Relaxed surfaces of BiAsO4 (I41/a)

Miller indices refer to the conventional cell with roughly a = 5.1 Å, c = 11.7 Å. A slab's termination, or an adsorbate's site, needn't be the most stable one. Unless it was free, the lattice is the bulk crystal's, which may come from another functional.

A (001) slab (4 As, 4 Bi and 16 O atoms), relaxed in r2SCAN:
24
Lattice="5.0961 0 0 0 5.0961 0 0 0 25.0444" pbc="T T F"
O 3.368 2.642 7.286
O 1.728 5.002 7.286
As 2.548 3.822 8.139
Bi 0 1.274 8.234
O 1.32 3.033 9.095
O 3.776 4.611 9.095
O 1.261 0.563 10.153
O 3.835 1.986 10.153
As 2.548 1.274 11.033
Bi 0 3.822 11.052
O 3.238 0.024 11.942
O 1.858 2.524 11.942
O 0.69 0.024 13.103
O 4.406 2.524 13.103
As 0 1.274 14.012
Bi 2.548 3.822 13.993
O 3.809 0.563 14.892
O 1.287 1.986 14.892
O 3.868 3.033 15.949
O 1.228 4.611 15.949
Bi 2.548 1.274 16.811
As 0 3.822 16.906
O 0.82 2.642 17.758
O 4.276 5.002 17.758

A (101) slab (6 As, 6 Bi and 24 O atoms), relaxed in r2SCAN:
36
Lattice="5.0961 0 0 -2.5481 6.3815 0 0 0 27.3087" pbc="T T F"
O -0.474 1.83 7.102
Bi 1.194 0.022 7.411
O 3.174 4.212 7.5
O 0.558 5.415 8.052
As 3.724 2.758 8.152
O 2.275 1.83 8.533
O 0.144 0.146 9.305
As 1.256 5.573 9.57
O -0.612 3.023 9.673
O 1.919 4.212 10.333
Bi 1.226 1.979 10.598
O 0.108 6.222 10.612
O -0.072 0.351 12.026
Bi -1.303 4.618 11.968
O 3.127 2.309 12.278
O 0.552 3.377 12.76
As 3.814 0.961 13.041
O -0.043 6.266 13.366
O 2.591 4.739 13.942
As 1.282 3.663 14.268
O 4.544 1.247 14.549
O 1.969 2.315 15.031
Bi 1.303 0.006 15.341
O 0.072 4.273 15.283
Bi 3.87 2.645 16.711
O 2.44 4.784 16.696
O 3.177 0.412 16.976
O 0.612 1.601 17.636
As 1.292 5.433 17.739
O -0.144 4.478 18.004
O 2.821 2.794 18.776
As 1.372 1.865 19.157
O 1.99 5.591 19.257
O 1.922 0.412 19.808
Bi -1.194 4.602 19.897
O 0.474 2.794 20.207

A (114) slab (10 As, 10 Bi and 40 O atoms), relaxed in r2SCAN:
60
Lattice="7.207 0 0 3.6035 9.2829 0 0 0 27.8355" pbc="T T F"
O 7.579 8.068 7.525
As 6.513 7.922 8.822
Bi 9.572 8.131 8.796
O 3.27 1.78 8.977
O 5.944 6.364 9.03
O 5.151 8.949 8.972
O 5.942 1.132 9.307
O 2.547 5.917 9.419
O 5.018 3.708 9.682
Bi 1.277 1.767 9.816
As 4.651 2.085 9.921
O 7.778 8.277 9.997
Bi 6.03 5.195 10.979
As 2.512 5.373 11.009
O 2.189 3.681 11.143
O 10.317 8.293 11.153
O 4.175 1.584 11.481
O 6.65 2.961 11.716
O 5.875 7.634 11.7
O 1.387 0.863 11.835
O 3.999 5.567 11.84
O 8.451 6.158 11.784
As 4.49 8.497 12.124
Bi 8.072 8.468 12.306
Bi 2.661 2.611 13.233
As 6.308 2.54 13.305
O 5.946 0.887 13.485
O 6.665 5.474 13.657
O 4.129 8.061 13.711
O 4.896 3.428 13.769
O 3.078 0.204 14.124
O 2.311 4.837 14.066
O 7.749 2.791 14.178
O 8.467 7.378 14.35
As 8.106 5.726 14.53
Bi 4.546 5.654 14.603
Bi 9.946 9.08 15.529
As 6.32 9.051 15.711
O 3.208 2.698 15.995
O 5.82 7.403 16.001
O 1.332 0.631 16.136
O 5.963 2.108 16.051
O 7.763 5.304 16.12
O 3.032 6.681 16.355
O 5.018 4.584 16.693
O 7.7 9.255 16.682
As 4.695 2.892 16.827
Bi 8.384 3.07 16.856
O 10.24 9.271 17.839
As 2.556 6.18 17.914
Bi 5.929 6.498 18.019
O 2.189 4.557 18.154
O 4.66 2.348 18.417
O 8.472 7.133 18.529
O 1.263 1.901 18.805
O 3.937 6.485 18.858
O 5.66 8.599 18.864
Bi 4.842 0.134 19.039
As 0.694 0.343 19.014
O 6.835 0.197 20.311

A (112) slab (8 As, 8 Bi and 32 O atoms), relaxed in r2SCAN:
48
Lattice="6.8714 0 0 0 7.207 0 0 0 26.9788" pbc="T T F"
O 1.387 0.638 7.171
O 4.511 0.357 8.122
O 6.555 5.719 8.192
As 1.578 0.903 8.748
O 4.01 4.849 8.679
Bi 4.839 2.378 8.887
As 5.078 6.15 8.861
Bi 1.51 4.717 8.99
O 2.656 2.221 9.089
O 0.16 1.417 9.613
O 2.059 6.707 9.714
O 6.704 4.164 10.371
O 5.154 6.601 10.53
O 4.677 2.297 11.122
O 2.642 4.14 11.15
O 2.257 1.324 11.787
Bi 6.787 0.927 11.884
As 3.202 2.729 11.918
As 6.71 4.532 12.023
Bi 3.346 6.318 11.953
O 0.799 5.918 12.194
O 5.17 4.874 12.67
O 0.363 3.097 12.777
O 4.757 0.542 13.406
O 3.316 3.062 13.573
O 0.839 0.506 14.201
O 2.903 5.936 14.309
O 0.403 4.893 14.785
Bi 4.728 4.492 15.025
As 1.364 6.279 14.956
As 4.871 0.875 15.061
Bi 1.286 2.676 15.095
O 5.817 2.28 15.192
O 5.432 6.671 15.829
O 3.397 1.307 15.857
O 2.92 4.209 16.448
O 1.37 6.646 16.608
O 6.015 4.104 17.265
O 1.043 2.187 17.366
O 5.418 1.382 17.89
Bi 6.564 6.093 17.989
Bi 3.235 1.226 18.092
As 2.995 4.661 18.118
As 6.496 2.701 18.231
O 4.063 5.962 18.3
O 1.519 5.091 18.786
O 3.562 3.247 18.857
O 6.687 2.965 19.808
